Relaxed surfaces of YWO4 (Cmmm)

Miller indices refer to the conventional cell with roughly a = 6.9 Å, b = 7.1 Å, c = 3.3 Å. A slab's termination, or an adsorbate's site, needn't be the most stable one. Unless it was free, the lattice is the bulk crystal's, which may come from another functional.

A (010) slab (32 O, 8 W and 8 Y atoms), relaxed in r2SCAN+U with the first 14 atoms held:
48
Lattice="6.6158 0 0 0 6.79 0 0 0 28.2314" pbc="T T F"
O 3.305 0.12 6.336
O 6.606 6.678 6.336
W 1.648 0.004 7.431
W 4.955 0.004 7.427
O 1.466 1.934 7.536
O 5.137 1.935 7.548
O 1.829 4.864 7.535
O 4.774 4.863 7.547
Y 3.302 3.136 7.85
Y 6.61 3.663 7.851
O 3.295 0.239 8.76
O 0.001 6.557 8.76
O 3.302 3.279 9.994
O 6.609 3.519 9.994
Y 3.302 0.148 10.958
Y 6.609 6.65 10.958
O 1.531 1.516 11.134
O 5.073 1.516 11.131
O 1.765 5.281 11.135
O 4.838 5.281 11.132
W 1.647 3.399 11.256
W 4.955 3.399 11.255
O 3.302 3.301 12.444
O 6.609 3.494 12.444
O 3.307 0.101 13.284
O 6.606 6.698 13.284
W 1.648 0.005 14.473
W 4.956 0.005 14.472
O 1.531 1.887 14.586
O 5.073 1.886 14.603
O 1.766 4.912 14.587
O 4.839 4.913 14.604
Y 3.302 3.256 14.77
Y 6.61 3.544 14.771
O 3.296 0.126 15.734
O 0 6.674 15.735
O 3.281 3.161 16.969
O 0.017 3.633 16.968
Y 3.302 0.27 17.877
Y 6.611 6.534 17.878
O 1.467 1.469 18.206
O 5.137 1.471 18.172
O 1.83 5.331 18.201
O 4.776 5.33 18.167
W 1.648 3.401 18.292
W 4.956 3.401 18.306
O 3.315 3.286 19.393
O 6.598 3.518 19.392
